Relaxed structures from a DFT study of the gas-phase ligand exchange Sn(N(CH3)2)4 + AlH3 → SnH(N(CH3)2)3 + AlH2(N(CH3)2)

They can include metastable forms and fragments. Learned potentials proposed many of the starting structures.

A free molecule (8 C, 24 H, 4 N and 1 Sn atoms, singlet), relaxed in ωB97X-D3(BJ):
37
pbc="F F F"
Sn 0 0 -0.002
C -1.423 -1.343 -2.241
H -1.699 -2.342 -2.63
H -2.236 -0.643 -2.526
H -0.507 -1.022 -2.761
N -1.202 -1.399 -0.807
C -2.398 -1.759 -0.068
H -2.728 -2.781 -0.336
H -3.251 -1.076 -0.266
H -2.202 -1.744 1.016
C 0.55 -1.93 2.194
H 0.223 -2.214 3.213
H 1.638 -2.142 2.128
H 0.036 -2.593 1.481
N 0.227 -0.541 1.923
C 0.928 0.38 2.799
H 0.622 0.225 3.851
H 0.693 1.422 2.532
H 2.032 0.262 2.758
C -1.752 2.201 0.963
H -2.749 1.99 0.521
H -1.662 1.609 1.887
H -1.739 3.271 1.246
N -0.657 1.901 0.058
C -0.758 2.613 -1.203
H 0.062 2.322 -1.878
H -1.715 2.421 -1.733
H -0.688 3.705 -1.039
C 2.233 -1.233 -1.533
H 2.803 -1.144 -2.477
H 2.935 -1.611 -0.759
H 1.455 -1.998 -1.682
N 1.632 0.041 -1.178
C 2.62 1.071 -0.912
H 2.128 2.007 -0.604
H 3.212 1.287 -1.822
H 3.338 0.787 -0.114

A free molecule (6 C, 19 H, 3 N and 1 Sn atoms, singlet), relaxed in ωB97X-D3(BJ):
29
pbc="F F F"
Sn -0.095 0.778 0.393
C -2.444 -0.773 1.412
H -2.768 -1.827 1.508
H -2.923 -0.207 2.24
H -2.842 -0.385 0.462
N -0.998 -0.681 1.428
C -0.401 -1.15 2.663
H 0.693 -1.038 2.626
H -0.771 -0.605 3.557
H -0.625 -2.223 2.82
C -1.129 -0.547 -2.069
H -1.167 -1.379 -1.348
H -2.041 -0.604 -2.694
H -0.26 -0.716 -2.739
N -1.067 0.722 -1.368
C -1.003 1.863 -2.257
H -1.908 1.915 -2.892
H -0.954 2.801 -1.681
H -0.127 1.839 -2.94
C 2.127 -1.153 -0.077
H 1.299 -1.839 0.164
H 3.04 -1.547 0.41
H 2.296 -1.196 -1.174
N 1.828 0.184 0.399
C 2.872 1.143 0.104
H 3.82 0.854 0.598
H 3.087 1.238 -0.982
H 2.599 2.142 0.481
H -0.14 2.39 0.958

The products' complex (1 Al, 8 C, 27 H, 4 N and 1 Sn atoms, singlet), relaxed in ωB97X-D3(BJ):
41
pbc="F F F"
Sn -0.445 0.158 0.455
C -0.828 -1.75 2.831
H -0.82 -0.752 3.3
H -0.003 -2.338 3.288
H -1.776 -2.244 3.13
N -0.707 -1.637 1.4
C -0.816 -2.895 0.706
H -0.025 -3.618 1.003
H -0.736 -2.746 -0.382
H -1.79 -3.393 0.899
C -0.946 -0.376 -2.523
H 0.044 0.097 -2.605
H -0.827 -1.45 -2.784
H -1.59 0.075 -3.304
N -1.515 -0.188 -1.208
C -2.809 -0.819 -1.052
H -3.176 -0.715 -0.019
H -3.557 -0.353 -1.723
H -2.789 -1.904 -1.283
C -0.543 2.829 -1.422
H -0.218 3.853 -1.685
H -0.505 2.217 -2.329
H -1.596 2.88 -1.092
N 0.31 2.261 -0.375
C 0.359 3.178 0.767
H 0.765 4.162 0.474
H 1.004 2.779 1.564
H -0.646 3.333 1.2
C 2.331 -0.102 1.49
H 2.119 0.834 2.028
H 3.425 -0.192 1.393
H 1.953 -0.947 2.09
N 1.695 -0.087 0.159
C 2.023 -1.335 -0.549
H 1.52 -1.364 -1.524
H 3.111 -1.4 -0.724
H 1.712 -2.211 0.042
Al 2.009 1.554 -0.847
H -1.002 1.089 1.78
H 2.062 1.173 -2.399
H 3.222 2.346 -0.169

The reactants' complex (1 Al, 8 C, 27 H, 4 N and 1 Sn atoms, singlet), relaxed in ωB97X-D3(BJ):
41
pbc="F F F"
Sn 0.107 -0.193 -0.071
C -0.813 -2.551 -1.67
H -0.999 -3.632 -1.529
H -1.522 -2.181 -2.437
H 0.205 -2.437 -2.073
N -0.941 -1.861 -0.402
C -2.26 -1.992 0.193
H -2.472 -3.054 0.421
H -3.065 -1.62 -0.47
H -2.31 -1.435 1.142
C 0.132 -1.4 2.699
H -0.507 -1.335 3.602
H 1.157 -1.654 3.044
H -0.23 -2.238 2.086
N 0.093 -0.162 1.947
C 0.667 0.948 2.677
H 0.094 1.155 3.602
H 0.66 1.867 2.074
H 1.719 0.766 2.981
C -1.998 1.951 0.485
H -2.586 2.806 0.11
H -2.669 1.086 0.575
H -1.61 2.198 1.485
N -0.912 1.643 -0.458
C 0.02 2.778 -0.602
H 0.821 2.518 -1.308
H -0.517 3.654 -1
H 0.484 3.051 0.358
C 2.534 0.089 -1.952
H 3.445 0.716 -1.968
H 2.802 -0.896 -2.386
H 1.791 0.552 -2.615
N 2.031 -0.018 -0.598
C 2.992 -0.626 0.307
H 2.576 -0.706 1.322
H 3.909 -0.011 0.368
H 3.296 -1.642 -0.018
Al -1.517 1.095 -2.253
H -2.89 0.305 -2.044
H -1.478 2.377 -3.206
H -0.238 0.087 -2.418
